Relaxed surfaces of SrNb2Se4 (P212121)

Miller indices refer to the conventional cell with roughly a = 7.0 Å, b = 6.1 Å, c = 15.5 Å. A slab's termination, or an adsorbate's site, needn't be the most stable one. Unless it was free, the lattice is the bulk crystal's, which may come from another functional.

A (001) slab (8 Nb, 16 Se and 4 Sr atoms), relaxed in r2SCAN+rVV10:
28
Lattice="6.1084 0 0 0 7.0364 0 0 0 30.817" pbc="T T F"
Sr 5.606 4.415 8.074
Se 1.511 0.87 9.876
Se 4.545 2.565 9.9
Se 1.615 4.404 9.906
Se 4.527 6.231 9.92
Nb 0.512 2.626 11.512
Nb 3.6 4.387 11.549
Nb 0.487 6.166 11.531
Nb 3.519 0.893 11.563
Se 1.488 0.876 13.194
Se 4.649 2.636 13.19
Se 1.527 4.398 13.176
Se 4.531 6.163 13.197
Sr 2.671 2.624 15.371
Sr 0.383 6.142 15.446
Se 1.527 0.88 17.641
Se 4.632 2.645 17.62
Se 1.566 4.394 17.623
Se 4.513 6.154 17.627
Nb 5.563 0.869 19.268
Nb 2.567 2.648 19.286
Nb 5.643 4.411 19.254
Nb 2.542 6.144 19.305
Se 1.439 0.885 20.912
Se 4.635 2.713 20.897
Se 1.544 4.388 20.941
Se 4.617 6.084 20.917
Sr 3.557 0.897 22.743

A (001) slab (8 Nb, 16 Se and 4 Sr atoms), relaxed in r2SCAN+rVV10 with the first 10 atoms held:
28
Lattice="6.1084 0 0 0 7.0364 0 0 0 28.6959" pbc="T T F"
Sr 3.429 0.885 13.197
Sr 5.734 4.403 13.257
Se 1.471 0.871 15.449
Se 4.581 2.637 15.439
Se 1.588 4.405 15.457
Se 4.564 6.158 15.451
Nb 3.546 0.889 17.091
Nb 0.517 2.648 17.083
Nb 3.571 4.389 17.11
Nb 0.491 6.147 17.102
Se 1.506 0.885 7.74
Se 4.568 2.654 7.767
Se 1.535 4.404 7.756
Se 4.569 6.153 7.767
Nb 5.594 0.886 9.365
Nb 2.515 2.622 9.378
Nb 5.628 4.404 9.379
Nb 2.516 6.186 9.378
Se 1.447 0.886 11.043
Se 4.576 2.651 11.033
Se 1.578 4.404 11.035
Se 4.576 6.156 11.033
Se 4.65 2.631 18.738
Se 4.521 6.166 18.745
Se 1.51 0.877 18.752
Se 1.527 4.4 18.767
Sr 2.72 2.626 20.883
Sr 0.319 6.153 20.964
